Relaxed structures: Ge/Si on Si0.40625Ge0.59375(001)

Each layer is strained to the substrate's lattice, and an alloy is one quasirandom cell.

A superlattice of the two layers (Ge12Si12), relaxed in r2SCAN:
24
Lattice="3.9322 0 0 0 3.9322 0 0 0 33.1534" pbc="T T T"
Ge 0 0 0.698
Ge 1.966 0 2.135
Ge 1.966 1.966 3.566
Ge 0 1.966 4.997
Ge 0 0 6.429
Ge 1.966 0 7.861
Ge 1.966 1.966 9.293
Ge 0 1.966 10.725
Ge 0 0 12.157
Ge 1.966 0 13.588
Ge 1.966 1.966 15.019
Ge 0 1.966 16.456
Si 0 0 17.832
Si 1.966 0 19.158
Si 1.966 1.966 20.49
Si 0 1.966 21.823
Si 0 0 23.155
Si 1.966 0 24.488
Si 1.966 1.966 25.82
Si 0 1.966 27.152
Si 0 0 28.485
Si 1.966 0 29.817
Si 1.966 1.966 31.15
Si 0 1.966 32.475
